Relaxed structures: P63/mmc La(0001) on Pnma Ir2Si(001)

7 cells of La(0001) on 4 of Ir2Si(001), with [1-100] along [1-10]; the film is strained by +1.8% and −3.6% in the plane and +1.1% along its normal. The learned potential PET-MAD placed the film on the substrate, for up to three pairs of terminations. DFT then relaxed up to 6 Å on each side of the interface, with the rest of the substrate held and the rest of the film rigid, and the same atoms of each slab alone.

The interface (Ir64La28Si32), relaxed in r2SCAN+rVV10:
124
Lattice="3.9764 5.2647 0 -11.9291 5.2647 0 0 0 38.4" pbc="T T F"
Ir -2.979 1.65 6.744
Ir 0.998 1.65 6.744
Ir -6.955 6.914 6.744
Ir -2.979 6.914 6.744
Si -6.957 4.06 6.896
Si -2.98 4.06 6.896
Si 0.996 4.06 6.896
Si -6.957 9.325 6.896
Ir -8.943 5.34 7.506
Ir -4.966 5.34 7.506
Ir -0.99 5.34 7.506
Ir 2.986 5.34 7.506
Ir -4.97 2.783 8.234
Ir -0.993 2.783 8.234
Ir -8.946 8.048 8.234
Ir -4.97 8.048 8.234
Si -2.983 1.564 9.082
Si 0.993 1.564 9.082
Si -6.96 6.829 9.082
Si -2.983 6.829 9.082
Ir -6.957 4.396 9.314
Ir -2.981 4.396 9.314
Ir 0.995 4.396 9.314
Ir -6.957 9.66 9.314
Ir -0.994 0.846 10.354
Ir -8.946 6.11 10.354
Ir -4.97 6.11 10.354
Ir -0.994 6.11 10.354
Si -4.97 3.698 10.587
Si -0.993 3.698 10.587
Si -8.946 8.963 10.587
Si -4.97 8.963 10.587
Ir -2.981 2.497 11.371
Ir 0.995 2.497 11.371
Ir -6.957 7.762 11.371
Ir -2.981 7.762 11.371
Ir -10.935 5.14 12.091
Ir -6.959 5.14 12.091
Ir -2.982 5.14 12.091
Ir 0.994 5.14 12.091
Si -0.994 1.083 12.853
Si -8.947 6.348 12.853
Si -4.971 6.348 12.853
Si -0.994 6.348 12.853
Ir -4.971 3.479 13.061
Ir -0.994 3.479 13.061
Ir -8.947 8.743 13.061
Ir -4.971 8.743 13.061
Ir -2.982 1.786 14.189
Ir 0.994 1.786 14.189
Ir -6.959 7.051 14.189
Ir -2.982 7.051 14.189
Si -6.959 4.181 14.398
Si -2.982 4.181 14.398
Si 0.994 4.181 14.398
Si -6.959 9.446 14.398
Ir -8.947 5.389 15.159
Ir -4.971 5.389 15.159
Ir -0.994 5.389 15.159
Ir 2.982 5.389 15.159
Ir -0.972 2.74 15.887
Ir -4.971 2.754 15.936
Ir -8.949 8.005 15.905
Ir -4.999 8.045 15.856
Si -2.989 1.54 16.689
Si -2.959 6.822 16.665
Si 1.008 1.571 16.789
Ir -2.981 4.418 16.849
Si -6.999 6.841 16.758
Ir -6.959 4.448 16.86
Ir 1.013 4.39 16.884
Ir -6.978 9.698 16.89
Ir -4.934 6.184 17.895
Ir -1.046 0.854 18.01
Ir -0.947 6.051 18.023
Si -0.992 3.653 18.097
Ir -8.969 6.13 18.05
Si -4.965 8.998 18.078
Si -4.992 3.861 18.248
Si -8.925 8.968 18.166
Ir -2.946 7.831 18.93
Ir -3.025 2.628 19.001
Ir 0.994 2.622 19.144
Ir -6.921 7.813 19.069
Ir -3.241 5.329 19.859
Ir 0.983 5.445 20.028
Si -4.923 6.983 20.22
Si -0.921 1.482 20.287
Si -8.831 6.831 20.33
Ir -8.87 4.169 20.386
Si -1.234 6.473 20.361
Ir -1.145 3.903 20.512
Ir -8.821 9.263 20.578
Ir -4.942 3.529 20.759
Ir -6.764 5.719 21.104
Ir -10.87 5.809 21.162
La -3.073 2.007 22.339
La 0.774 3.272 22.374
La -6.603 8.116 22.437
La -6.969 3.09 22.477
La -3.78 5.205 22.744
La -8.88 5.895 23.288
La 3.481 5.233 23.55
La -0.666 5.783 25.881
La -1.333 2.188 26.098
La 2.063 3.407 26.127
La -6.846 6.519 26.107
La -3.523 8.123 26.09
La -4.15 4.21 26.183
La -10.239 4.956 26.214
La -3.528 2.152 29.04
La -0.12 3.656 29.04
La -6.368 4.408 29.04
La 3.288 5.16 29.04
La -2.96 5.912 29.04
La -9.209 6.664 29.04
La -5.8 8.168 29.04
La 0.794 1.669 31.784
La -5.454 2.421 31.784
La -2.046 3.925 31.784
La -8.294 4.677 31.784
La 1.363 5.429 31.784
La -4.886 6.181 31.784
La -7.726 8.438 31.784

The strained slab of P63/mmc La(0001) alone (La28), relaxed in r2SCAN+rVV10:
28
Lattice="3.9764 5.2647 0 -11.9291 5.2647 0 0 0 22.4" pbc="T T F"
La -3.593 1.757 6.934
La -0.172 3.286 6.915
La -6.408 4.031 6.898
La 3.244 4.772 6.891
La -3.024 5.542 6.911
La -9.265 6.322 6.904
La -5.839 7.802 6.898
La -1.482 1.574 9.696
La 1.911 3.099 9.705
La -4.327 3.828 9.702
La -0.937 5.333 9.724
La -7.166 6.105 9.705
La -3.763 7.597 9.694
La -6.596 9.839 9.708
La -1.704 3.531 12.787
La -7.953 4.283 12.787
La 1.704 5.035 12.787
La -4.544 5.787 12.787
La -10.793 6.539 12.787
La -1.136 7.291 12.787
La -7.385 8.043 12.787
La -0.79 1.544 15.531
La -3.63 3.8 15.531
La -9.878 4.552 15.531
La -0.221 5.304 15.531
La -6.47 6.057 15.531
La -3.062 7.561 15.531
La -9.31 8.313 15.531
